Relaxed crystal structures

Mg2ZnBN3 (P63/mmc), relaxed in r2SCAN:
{"group": "P6_3/mmc", "cell": {"a": 3.444, "c": 16.479}, "sites": [["Mg", "4f", "1/3", "2/3", 0.1228], ["Zn", "2b", 0, 0, 0.25], ["B", "2a", 0, 0, 0], ["N", "2c", "1/3", "2/3", 0.25], ["N", "4e", 0, 0, 0.0811]]}
